Relaxed structures: Immm Na2PtO2(010) on F-43m SiC(100)

2 cells of Na2PtO2(010) on 6 of SiC(100), with [100] along [01-1]; the film is strained by −1.3% and −1.9% in the plane and +1.1% along its normal. The learned potential PET-MAD placed the film on the substrate, for up to three pairs of terminations. DFT then relaxed up to 6 Å on each side of the interface, with the rest of the substrate held and the rest of the film rigid, and the same atoms of each slab alone.

The interface (54 C, 32 Na, 32 O, 16 Pt and 54 Si atoms), relaxed in r2SCAN+rVV10:
188
Lattice="0 6.1523 0 -9.2285 -3.0762 0 0 0 51.2" pbc="T T F"
Si -7.7 -1.528 6.735
Si -4.624 1.548 6.735
Si -1.548 4.625 6.735
C -7.69 -2.406 8.374
C -7.691 -0.663 8.377
C -4.614 0.67 8.374
C -4.614 2.413 8.377
C -1.538 3.746 8.374
C -1.538 5.489 8.377
Si -6.152 0.004 9.314
Si -3.078 0.002 9.315
Si 0 0.004 9.314
Si -6.154 3.078 9.315
Si -3.076 3.081 9.314
Si -0.002 3.078 9.315
C -6.071 -1.535 10.419
C -9.147 1.541 10.419
C -6.234 1.541 10.42
C -2.994 1.541 10.419
C -0.082 1.541 10.42
C -3.158 4.617 10.42
Si -7.691 -1.536 11.481
Si -4.615 1.541 11.481
Si -1.539 4.617 11.481
Si -4.615 -1.536 11.551
Si -7.691 1.54 11.551
Si -1.538 1.54 11.551
C -7.691 -0.013 12.601
C -4.615 0.017 12.601
C -1.538 -0.013 12.601
C -7.691 3.093 12.601
C -4.615 3.063 12.601
C -1.538 3.093 12.601
Si -6.152 0 13.687
Si -3.076 0 13.687
Si 0 0 13.687
Si -6.152 3.076 13.687
Si -3.076 3.076 13.687
Si 0 3.076 13.687
C -6.152 -1.538 14.774
C -6.152 1.538 14.774
C -3.076 1.538 14.774
C 0 1.538 14.774
C -3.076 4.614 14.774
C 0 4.614 14.774
Si -7.69 -1.538 15.862
Si -4.614 -1.538 15.862
Si -7.69 1.538 15.862
Si -4.614 1.538 15.862
Si -1.538 1.538 15.862
Si -1.538 4.614 15.862
C -7.69 0 16.95
C -4.614 0 16.95
C -1.538 0 16.95
C -7.69 3.076 16.95
C -4.614 3.076 16.95
C -1.538 3.076 16.95
Si -6.152 0 18.037
Si -3.076 0 18.037
Si 0 0 18.037
Si -6.152 3.076 18.037
Si -3.076 3.076 18.037
Si 0 3.076 18.037
C -6.152 -1.538 19.125
C -6.152 1.538 19.125
C -3.076 1.538 19.125
C 0 1.538 19.125
C -3.076 4.614 19.125
C 0 4.614 19.125
Si -7.69 -1.538 20.212
Si -4.614 -1.538 20.212
Si -7.69 1.538 20.212
Si -4.614 1.538 20.212
Si -1.538 1.538 20.212
Si -1.538 4.614 20.212
C -7.694 -0.001 21.288
C -4.615 0 21.287
C -1.534 0 21.303
C -7.676 3.075 21.309
C -4.626 3.075 21.308
C -1.541 3.075 21.304
Si -9.221 0.006 22.384
Si -6.154 0.001 22.37
Si -3.085 0.004 22.38
Si -9.214 3.073 22.388
Si -6.151 3.073 22.432
Si -3.089 3.074 22.389
C -9.224 -1.538 23.456
C -6.154 -1.493 23.499
C -9.204 1.54 23.479
C -6.152 1.487 23.505
C -3.099 1.536 23.474
C -3.082 4.616 23.456
Si -1.54 1.546 24.538
Si -1.537 4.622 24.538
Si -7.72 -1.5 24.595
Si -4.586 -1.501 24.593
Si -7.681 1.511 24.629
Si -4.621 1.509 24.625
C -1.412 0.006 25.577
C -7.538 3.083 25.599
C -4.765 3.08 25.597
C -1.666 3.083 25.577
C -7.81 -0.014 25.772
C -4.496 -0.016 25.77
Si -2.896 0.024 26.492
Si -0.182 3.103 26.492
Si -6.15 3.563 26.656
O -2.905 0.279 28.248
O -0.173 3.357 28.25
Na -7.757 1.905 28.265
Na -4.55 1.903 28.271
Na -7.718 -1.31 28.529
Na -4.587 -1.31 28.533
Pt -1.539 1.811 28.477
Pt -1.539 4.888 28.476
O -0.222 0.278 28.571
O -2.856 3.354 28.568
O -7.487 1.767 30.644
O -4.812 1.767 30.649
Pt -6.15 0.239 30.722
Na -9.151 -2.845 30.804
O -7.487 -1.295 30.8
O -4.813 -1.295 30.804
Na -9.171 0.242 30.763
Na -3.127 0.242 30.763
Pt -6.15 3.308 30.759
Na -3.147 3.307 30.803
O -2.867 0.226 33.045
Na -7.721 1.761 33.019
Na -4.573 1.763 33.02
Pt -1.53 1.76 33.048
O -0.199 3.301 33.046
Pt -1.535 4.836 33.048
Na -7.73 -1.32 33.063
Na -4.563 -1.319 33.065
O -0.2 0.218 33.06
O -2.865 3.294 33.059
Na -9.15 -2.869 35.337
O -7.476 -1.332 35.336
O -4.816 -1.316 35.337
Na -9.15 0.207 35.337
Pt -6.146 0.215 35.336
Na -3.141 0.217 35.336
O -7.476 1.744 35.336
O -4.816 1.76 35.337
Pt -6.146 3.292 35.336
Na -3.141 3.293 35.336
Na -7.755 -1.321 37.629
Na -4.536 -1.331 37.63
O -2.862 0.206 37.63
O -0.202 0.222 37.63
Na -4.536 1.746 37.63
Na -7.755 1.755 37.629
Pt -1.531 1.753 37.629
O -2.862 3.282 37.63
O -0.202 3.298 37.63
Pt -1.531 4.83 37.629
Na -9.15 -2.869 39.923
O -7.476 -1.332 39.923
O -4.816 -1.316 39.924
Na -9.15 0.207 39.923
Pt -6.146 0.215 39.923
Na -3.141 0.217 39.923
O -7.476 1.744 39.923
O -4.816 1.76 39.924
Pt -6.146 3.292 39.923
Na -3.141 3.293 39.923
Na -7.719 -1.326 42.197
Na -4.572 -1.324 42.197
O -2.864 0.214 42.214
O -0.2 0.214 42.217
Na -7.719 1.75 42.197
Na -4.572 1.753 42.197
O -2.864 3.29 42.214
O -0.2 3.29 42.217
Pt -1.531 1.752 42.251
Pt -1.531 4.829 42.251
Pt -6.144 0.216 44.446
Pt -6.144 3.292 44.446
Na -9.014 -2.864 44.465
O -7.456 -1.324 44.487
O -4.829 -1.323 44.491
Na -9.014 0.212 44.465
Na -3.271 0.216 44.461
O -7.456 1.753 44.487
O -4.829 1.753 44.491
Na -3.271 3.292 44.461

The strained slab of Immm Na2PtO2(010) alone (32 Na, 32 O and 16 Pt atoms), relaxed in r2SCAN+rVV10:
80
Lattice="0 6.1523 0 -9.2285 -3.0762 0 0 0 30.24" pbc="T T F"
Na -7.896 -1.391 7.139
Na -4.383 -1.391 7.139
O -2.854 0.148 7.127
O -0.196 0.147 7.127
Na -7.896 1.686 7.139
Na -4.383 1.686 7.139
O -2.854 3.224 7.127
O -0.196 3.224 7.127
Pt -1.525 1.686 7.153
Pt -1.525 4.762 7.153
Pt -6.139 0.147 9.328
Pt -6.139 3.223 9.328
Na -9.211 -2.929 9.396
O -7.468 -1.391 9.37
O -4.809 -1.391 9.371
Na -9.211 0.147 9.396
Na -3.067 0.147 9.395
O -7.468 1.685 9.37
O -4.809 1.685 9.37
Na -3.067 3.223 9.395
Na -7.739 -1.393 11.671
Na -4.535 -1.392 11.671
O -2.856 0.146 11.69
O -0.189 0.146 11.692
Na -7.739 1.684 11.671
Na -4.535 1.684 11.671
Pt -1.523 1.684 11.703
O -2.856 3.222 11.69
O -0.189 3.222 11.692
Pt -1.523 4.76 11.703
Na -9.139 -2.937 13.965
O -7.466 -1.4 13.964
O -4.805 -1.384 13.965
Na -9.139 0.139 13.965
Pt -6.135 0.147 13.964
Na -3.131 0.149 13.964
O -7.466 1.676 13.964
O -4.805 1.692 13.965
Pt -6.135 3.224 13.964
Na -3.131 3.225 13.964
Na -7.745 -1.389 16.258
Na -4.525 -1.399 16.258
O -2.851 0.138 16.258
O -0.191 0.154 16.259
Na -7.745 1.687 16.258
Na -4.525 1.677 16.258
Pt -1.521 1.685 16.257
O -2.851 3.214 16.258
O -0.191 3.23 16.259
Pt -1.521 4.762 16.257
Na -9.139 -2.937 18.552
O -7.466 -1.4 18.551
O -4.805 -1.384 18.552
Na -9.139 0.139 18.552
Pt -6.135 0.147 18.551
Na -3.131 0.149 18.551
O -7.466 1.676 18.551
O -4.805 1.692 18.552
Pt -6.135 3.224 18.551
Na -3.131 3.225 18.551
Na -7.708 -1.394 20.825
Na -4.562 -1.392 20.826
O -2.853 0.146 20.842
O -0.189 0.146 20.845
Na -7.708 1.682 20.825
Na -4.562 1.685 20.826
O -2.853 3.222 20.842
O -0.189 3.222 20.845
Pt -1.52 1.684 20.879
Pt -1.52 4.76 20.879
Na -9.003 -2.932 23.093
O -7.446 -1.392 23.115
O -4.819 -1.391 23.119
Na -9.003 0.144 23.093
Pt -6.133 0.148 23.074
Na -3.261 0.148 23.089
O -7.446 1.684 23.115
O -4.819 1.685 23.119
Pt -6.133 3.224 23.074
Na -3.261 3.224 23.089

The interface (54 C, 32 Na, 32 O, 16 Pt and 54 Si atoms), relaxed in r2SCAN+rVV10:
188
Lattice="0 6.1523 0 -9.2285 -3.0762 0 0 0 50.4" pbc="T T F"
C -4.616 0.035 6.598
C -7.692 3.111 6.598
C -1.54 3.111 6.598
Si -5.89 0.003 7.756
Si -3.343 0.005 7.755
Si -8.966 3.08 7.756
Si -6.419 3.081 7.755
Si -2.813 3.08 7.756
Si -0.267 3.081 7.755
C -6.149 -1.536 8.806
C -9.226 1.54 8.806
C -6.156 1.541 8.806
C -3.073 1.54 8.806
C -0.004 1.541 8.806
C -3.08 4.617 8.806
Si -7.69 -1.525 9.904
Si -7.69 1.529 9.906
Si -1.537 1.529 9.906
Si -4.614 1.551 9.904
Si -4.614 4.606 9.906
Si -1.538 4.627 9.904
C -7.691 0.002 10.984
C -4.616 0.001 10.979
C -1.538 0.002 10.984
C -7.692 3.078 10.979
C -4.614 3.078 10.984
C -1.54 3.078 10.979
Si -6.152 0 12.076
Si -3.078 0 12.075
Si 0 0 12.076
Si -6.154 3.076 12.075
Si -3.076 3.077 12.076
Si -0.002 3.076 12.075
C -6.152 -1.538 13.154
C -6.152 1.538 13.154
C -3.076 1.538 13.154
C 0 1.538 13.154
C -3.076 4.614 13.154
C 0 4.614 13.154
Si -7.69 -1.538 14.242
Si -4.614 -1.538 14.242
Si -7.69 1.538 14.242
Si -4.614 1.538 14.242
Si -1.538 1.538 14.242
Si -1.538 4.614 14.242
C -7.69 0 15.329
C -4.614 0 15.329
C -1.538 0 15.329
C -7.69 3.076 15.329
C -4.614 3.076 15.329
C -1.538 3.076 15.329
Si -6.152 0 16.417
Si -3.076 0 16.417
Si 0 0 16.417
Si -6.152 3.076 16.417
Si -3.076 3.076 16.417
Si 0 3.076 16.417
C -6.152 -1.538 17.504
C -6.152 1.538 17.504
C -3.076 1.538 17.504
C 0 1.538 17.504
C -3.076 4.614 17.504
C 0 4.614 17.504
Si -7.69 -1.538 18.592
Si -4.614 -1.538 18.592
Si -7.69 1.538 18.592
Si -4.614 1.538 18.592
Si -1.538 1.538 18.592
Si -1.538 4.614 18.592
C -7.69 0 19.68
C -4.614 0 19.68
C -1.538 0 19.68
C -7.69 3.076 19.68
C -4.614 3.076 19.68
C -1.538 3.076 19.68
Si -6.148 0.002 20.774
Si -3.08 -0.003 20.774
Si -6.148 3.074 20.774
Si -3.08 3.078 20.774
Si 0 3.081 20.759
Si 0 6.147 20.759
C 0 1.538 21.828
C 0 4.614 21.846
C -6.134 -1.538 21.861
C -6.153 1.538 21.865
C -3.094 1.538 21.861
C -3.075 4.614 21.865
Si -7.692 -1.538 22.907
Si -7.697 1.538 22.945
Si -1.536 1.538 22.907
Si -1.531 4.615 22.945
Si -4.633 1.538 22.983
Si -4.594 4.614 22.983
C -7.701 -0.001 24.008
C -1.527 0.001 24.009
C -7.701 3.077 24.009
C -1.526 3.075 24.008
C -4.614 0 24.072
C -4.613 3.076 24.072
Si -6.185 -0.114 25.146
Si -3.043 0.116 25.147
Si 0 0.239 25.061
Si 0 2.837 25.06
Si -3.042 2.961 25.147
Si -6.184 3.191 25.146
C -6.478 1.539 26.202
C -2.748 4.615 26.202
C -9.227 -1.538 26.279
O -5.968 1.539 27.591
O -3.255 4.615 27.593
Na -7.701 -0.128 27.781
Pt -4.611 0.002 27.794
Na -1.522 0.132 27.78
Na -1.522 2.949 27.78
Pt -4.611 3.078 27.794
Na -7.701 3.208 27.781
O -5.914 -1.536 27.95
O -3.308 1.54 27.955
Pt -9.222 -1.532 30.13
O -7.886 0.011 30.092
O -1.329 0.001 30.091
Pt -9.222 1.544 30.086
Na -6.198 1.544 30.076
O -7.886 3.078 30.093
O -1.329 3.087 30.09
Na -3.017 4.62 30.077
Na -6.211 -1.532 30.166
Na -3.003 1.544 30.168
O -5.937 -1.529 32.412
Na -7.632 0.012 32.391
Pt -4.604 0.008 32.399
Na -1.577 0.005 32.39
O -5.938 1.547 32.387
O -3.272 1.546 32.414
Na -7.632 3.083 32.391
Pt -4.604 3.085 32.399
Na -1.577 3.087 32.39
O -3.271 4.623 32.388
Pt -9.217 -1.527 34.682
Na -6.213 -1.526 34.682
O -7.887 0.017 34.683
O -1.319 0.002 34.683
Pt -9.217 1.549 34.682
Na -2.993 1.541 34.683
Na -6.213 1.551 34.682
O -7.887 3.094 34.683
O -1.319 3.078 34.683
Na -2.993 4.617 34.683
O -5.933 -1.536 36.976
Na -7.607 0.003 36.976
Pt -4.603 0.011 36.975
Na -1.598 0.013 36.976
O -5.933 1.54 36.976
O -3.273 1.556 36.977
Na -7.607 3.079 36.976
Pt -4.603 3.087 36.975
Na -1.598 3.089 36.976
O -3.273 4.632 36.977
Pt -9.217 -1.527 39.269
Na -6.213 -1.526 39.269
O -7.887 0.017 39.27
O -1.319 0.002 39.27
Pt -9.217 1.549 39.269
Na -2.993 1.541 39.27
Na -6.213 1.551 39.269
O -7.887 3.094 39.27
O -1.319 3.078 39.27
Na -2.993 4.617 39.27
Na -7.644 0.01 41.544
Na -1.562 0.008 41.543
Na -7.644 3.086 41.544
Na -1.562 3.084 41.543
O -5.935 -1.528 41.56
Pt -4.603 0.01 41.597
O -5.935 1.548 41.56
O -3.271 1.547 41.564
Pt -4.603 3.086 41.597
O -3.271 4.624 41.564
Pt -9.215 -1.526 43.792
Na -6.343 -1.527 43.808
O -7.901 0.011 43.837
O -1.299 0.01 43.833
Pt -9.215 1.55 43.792
Na -6.343 1.549 43.808
Na -2.857 1.546 43.811
O -7.901 3.087 43.837
O -1.299 3.086 43.833
Na -2.857 4.622 43.811
